Relaxed structures: P-3m1 PtSe2(0001) on P63mc GaN(0001)A

3 cells of PtSe2(0001) on 4 of GaN(0001)A, with [01-10] along [11-20]; the film is strained by −1.5% and −1.5% in the plane and +2.4% along its normal. The learned potential PET-MAD placed the film on the substrate, for up to three pairs of terminations. DFT then relaxed up to 6 Å on each side of the interface, with the rest of the substrate held and the rest of the film rigid, and the same atoms of each slab alone.

The interface (36 Ga, 36 N, 9 Pt and 18 Se atoms), relaxed in r2SCAN+rVV10:
99
Lattice="6.3647 0 0 -3.1824 5.512 0 0 0 50.4" pbc="T T F"
N 1.593 0.886 6.582
N -0.026 3.689 6.584
N 3.21 3.69 6.582
Ga -1.589 4.594 7.127
Ga 0.217 1.96 7.189
Ga 2.969 1.961 7.188
Ga 1.592 4.343 7.189
N -0.011 1.831 9.122
N 3.195 1.831 9.122
N -1.59 4.594 9.146
N 1.592 4.606 9.121
Ga 1.593 0.893 9.757
Ga 4.774 0.918 9.755
Ga -0.022 3.688 9.756
Ga 3.207 3.688 9.757
N 1.591 0.919 11.705
N 4.774 0.919 11.705
N 0 3.675 11.705
N 3.182 3.675 11.705
Ga 0 1.837 12.344
Ga 3.182 1.837 12.344
Ga -1.591 4.593 12.344
Ga 1.591 4.593 12.344
N 0 1.837 14.297
N 3.182 1.837 14.297
N -1.591 4.593 14.297
N 1.591 4.593 14.297
Ga 1.591 0.919 14.936
Ga 4.774 0.919 14.936
Ga 0 3.675 14.936
Ga 3.182 3.675 14.936
N 1.591 0.919 16.888
N 4.774 0.919 16.888
N 0 3.675 16.888
N 3.182 3.675 16.888
Ga 0 1.837 17.527
Ga 3.182 1.837 17.527
Ga -1.591 4.593 17.527
Ga 1.591 4.593 17.527
N 0 1.837 19.479
N 3.182 1.837 19.479
N -1.591 4.593 19.479
N 1.591 4.593 19.479
Ga 1.591 0.919 20.118
Ga 4.774 0.919 20.118
Ga 0 3.675 20.118
Ga 3.182 3.675 20.118
N 1.591 0.919 22.071
N 4.774 0.919 22.071
N 0 3.675 22.071
N 3.182 3.675 22.071
Ga 0 1.837 22.71
Ga 3.182 1.837 22.71
Ga -1.591 4.593 22.71
Ga 1.591 4.593 22.71
N -0.015 1.827 24.664
N 3.163 1.814 24.677
N -1.603 4.584 24.671
N 1.594 4.59 24.664
Ga 1.561 0.907 25.303
Ga 4.764 0.91 25.309
Ga 0.002 3.667 25.27
Ga 3.173 3.652 25.284
N 0.01 3.671 27.2
N 1.529 0.895 27.29
N 4.759 0.904 27.273
N 3.177 3.623 27.253
Ga -1.594 4.556 27.82
Ga 3.15 1.787 27.871
Ga 1.59 4.558 27.908
Ga -0.038 1.866 27.962
N -0.184 2.345 29.807
Se -0.949 3.898 30.182
Se 2.358 5.035 30.211
Se 2.713 1.619 30.344
Pt 0.553 1.509 31.541
Pt 3.599 3.438 31.729
Pt 0.449 5.306 31.745
Se 4.882 1.623 32.942
Se 1.456 3.469 33.086
Se -1.706 5.338 33.081
Se 2.577 1.638 35.752
Se -0.606 3.475 35.752
Se 2.577 5.312 35.752
Pt 0.454 1.639 37.09
Pt 3.636 3.477 37.09
Pt 0.454 5.314 37.09
Se 4.697 1.64 38.426
Se 1.515 3.477 38.426
Se -1.668 5.314 38.426
Se 2.58 1.636 41.169
Se -0.602 3.473 41.169
Se 2.58 5.31 41.169
Pt 0.46 1.637 42.488
Pt 3.642 3.475 42.488
Pt 0.46 5.312 42.488
Se 4.703 1.638 43.827
Se 1.52 3.475 43.827
Se -1.662 5.312 43.827

The strained slab of P-3m1 PtSe2(0001) alone (9 Pt and 18 Se atoms), relaxed in r2SCAN+rVV10:
27
Lattice="6.3647 0 0 -3.1824 5.512 0 0 0 26.88" pbc="T T F"
Se 2.431 1.453 6.699
Se -0.751 3.29 6.699
Se 2.433 5.128 6.7
Pt 0.31 1.453 8.041
Pt 3.493 3.29 8.04
Pt 0.31 5.128 8.04
Se 4.553 1.452 9.36
Se 1.371 3.29 9.36
Se -1.812 5.127 9.36
Se 2.428 1.458 12.106
Se -0.754 3.295 12.106
Se 2.428 5.133 12.106
Pt 0.305 1.46 13.444
Pt 3.487 3.297 13.444
Pt 0.305 5.134 13.444
Se 4.548 1.46 14.78
Se 1.366 3.297 14.78
Se -1.816 5.135 14.78
Se 2.432 1.456 17.523
Se -0.751 3.293 17.523
Se 2.432 5.131 17.523
Pt 0.311 1.458 18.842
Pt 3.493 3.295 18.842
Pt 0.311 5.132 18.842
Se 4.554 1.458 20.181
Se 1.372 3.295 20.181
Se -1.811 5.133 20.181

The interface (36 Ga, 36 N, 9 Pt and 18 Se atoms), relaxed in r2SCAN+rVV10:
99
Lattice="6.3647 0 0 -3.1824 5.512 0 0 0 53.76" pbc="T T F"
Ga 3.207 3.675 7.282
N 3.183 3.672 9.214
N 1.587 0.918 9.361
N 4.774 0.918 9.36
N -0.002 3.671 9.362
Ga -0.001 1.836 9.755
Ga 3.182 1.805 9.806
Ga -1.565 4.608 9.807
Ga 1.565 4.607 9.804
N 0.001 1.837 11.819
N 3.183 1.847 11.815
N -1.599 4.588 11.815
N 1.6 4.588 11.814
Ga 1.589 0.92 12.387
Ga 4.778 0.92 12.387
Ga 0.001 3.671 12.387
Ga 3.183 3.675 12.411
N 1.591 0.919 14.371
N 4.774 0.919 14.371
N 0 3.675 14.371
N 3.182 3.675 14.371
Ga 0 1.837 15.01
Ga 3.182 1.837 15.01
Ga -1.591 4.593 15.01
Ga 1.591 4.593 15.01
N 0 1.837 16.962
N 3.182 1.837 16.962
N -1.591 4.593 16.962
N 1.591 4.593 16.962
Ga 1.591 0.919 17.601
Ga 4.774 0.919 17.601
Ga 0 3.675 17.601
Ga 3.182 3.675 17.601
N 1.591 0.919 19.553
N 4.774 0.919 19.553
N 0 3.675 19.553
N 3.182 3.675 19.553
Ga 0 1.837 20.192
Ga 3.182 1.837 20.192
Ga -1.591 4.593 20.192
Ga 1.591 4.593 20.192
N 0 1.837 22.145
N 3.182 1.837 22.145
N -1.591 4.593 22.145
N 1.591 4.593 22.145
Ga 1.591 0.919 22.784
Ga 4.774 0.919 22.784
Ga 0 3.675 22.784
Ga 3.182 3.675 22.784
N 1.591 0.919 24.736
N 4.774 0.919 24.736
N 0 3.675 24.736
N 3.182 3.675 24.736
Ga 0 1.837 25.375
Ga 3.182 1.837 25.375
Ga -1.591 4.593 25.375
Ga 1.591 4.593 25.375
N 3.195 1.821 27.332
N 0.007 1.857 27.332
N -1.612 4.591 27.332
N 1.591 4.594 27.312
Ga 1.591 0.919 27.9
Ga 4.8 0.891 27.994
Ga 0.011 3.713 27.993
Ga 3.144 3.665 27.994
N 1.591 0.919 29.941
N 4.85 0.939 29.925
N 3.161 3.598 29.924
N -0.056 3.73 29.923
Ga 3.25 1.784 30.317
Ga 0.013 1.922 30.321
Ga -1.672 4.561 30.315
Se 3.642 0.957 32.981
Se 0.51 2.686 32.981
Se -2.602 4.626 32.98
Pt 4.76 2.757 34.326
Pt 1.578 4.594 34.265
Pt 1.579 0.92 34.377
Se 5.789 0.898 35.65
Se 2.636 2.799 35.651
Se -0.508 4.577 35.651
Se 3.696 0.925 38.404
Se 0.513 2.763 38.404
Se 3.695 4.6 38.404
Pt 1.573 0.927 39.742
Pt 4.755 2.765 39.742
Pt 1.573 4.602 39.742
Se 5.816 0.928 41.078
Se 2.634 2.765 41.078
Se -0.549 4.602 41.078
Se 3.699 0.923 43.821
Se 0.517 2.761 43.821
Se 3.699 4.598 43.821
Pt 1.578 0.925 45.14
Pt 4.761 2.763 45.14
Pt 1.578 4.6 45.14
Se 5.822 0.926 46.479
Se 2.639 2.763 46.479
Se -0.543 4.6 46.479
